Relaxed structures: I-4 Ti3Ge(110) on Fm-3m Au(111)

1 cell of Ti3Ge(110) on 5 of Au(111), with [001] along [1-21]; the film is strained by +0.9% and −1.8% in the plane and +0.4% along its normal. The learned potential PET-MAD placed the film on the substrate, for up to three pairs of terminations. DFT then relaxed up to 6 Å on each side of the interface, with the rest of the substrate held and the rest of the film rigid, and the same atoms of each slab alone.

The interface (25 Au, 8 Ge and 24 Ti atoms), relaxed in r2SCAN+rVV10:
57
Lattice="0 5.0357 0 -7.2684 -2.5178 0 0 0 38.4" pbc="T T F"
Au -7.267 -0.842 7.058
Au -4.36 -0.842 7.058
Au -5.813 1.676 7.058
Au -2.906 1.676 7.058
Au -1.452 4.194 7.058
Au -5.814 -0.004 9.486
Au -2.907 -0.004 9.486
Au -4.361 2.514 9.486
Au -1.454 2.514 9.486
Au 0 5.032 9.486
Au -5.815 -1.679 11.857
Au -4.361 0.839 11.857
Au -1.454 0.839 11.857
Au -2.907 3.357 11.857
Au 0 3.357 11.857
Au -7.261 -0.841 14.177
Au -4.329 -0.819 14.197
Au -5.835 1.746 14.244
Au -2.93 1.698 14.193
Au -1.42 4.247 14.302
Au -5.841 0.033 16.485
Au -1.433 2.371 16.474
Au -2.984 0.085 16.643
Au -4.475 2.651 16.68
Au -0.122 4.662 17.562
Ti -2.565 3.369 18.747
Ti -7.222 -0.382 18.809
Ti -4.737 0.933 18.862
Ge -2.194 0.881 19.305
Ge -5.028 -1.557 19.619
Ti -0.003 4.557 20.279
Ti -3.119 -0.495 21.266
Ti -1.415 2.362 21.373
Ti -4.366 2.022 21.606
Ti -6.04 -0.267 21.655
Ti -0.264 4.453 22.904
Ge -2.46 0.944 23.305
Ge -5.482 -1.805 23.831
Ti -2.855 3.42 23.835
Ti -4.913 0.73 24.238
Ti -0.302 2.117 24.357
Ti -7.083 2.121 25.785
Ti -2.463 0.737 25.903
Ge -1.894 3.216 26.307
Ti -4.525 3.457 26.306
Ge -4.949 0.964 26.846
Ti -7.146 -0.605 27.3
Ti -2.961 2.06 28.419
Ti -1.437 -0.26 28.535
Ti -4.431 -0.443 28.941
Ti -5.963 2.274 28.884
Ti -0.198 1.873 30.021
Ge -2.477 3.386 30.617
Ti -2.846 0.851 30.852
Ge -5.415 0.755 31.23
Ti -4.97 3.297 31.29
Ti -0.329 4.538 31.336

The strained slab of I-4 Ti3Ge(110) alone (8 Ge and 24 Ti atoms), relaxed in r2SCAN+rVV10:
32
Lattice="0 5.0357 0 -7.2684 -2.5178 0 0 0 25.6" pbc="T T F"
Ti -7.133 -0.411 6.581
Ge -1.987 0.759 6.679
Ti -2.49 3.287 6.663
Ti -4.582 0.85 7.005
Ge -4.995 -1.644 7.184
Ti -7.223 1.923 7.884
Ti -3.036 -0.399 8.948
Ti -1.465 2.327 9.013
Ti -6.023 -0.228 9.308
Ti -4.477 2.107 9.434
Ti -0.294 4.513 10.567
Ge -2.503 1.019 11.028
Ge -5.545 -1.726 11.56
Ti -2.918 3.499 11.564
Ti -4.976 0.808 11.968
Ti -0.365 2.195 12.087
Ti -7.147 2.2 13.514
Ti -2.527 0.816 13.633
Ti -4.588 -1.5 14.036
Ge -1.958 3.294 14.037
Ge -5.013 1.042 14.576
Ti -7.209 -0.526 15.029
Ti -3.024 2.139 16.148
Ti -1.501 -0.181 16.264
Ti -6.026 2.352 16.614
Ti -4.495 -0.365 16.67
Ti -0.261 1.951 17.751
Ge -2.54 3.465 18.347
Ti -2.91 0.93 18.581
Ti -5.034 -1.66 19.019
Ge -5.479 0.834 18.959
Ti -0.392 4.617 19.065
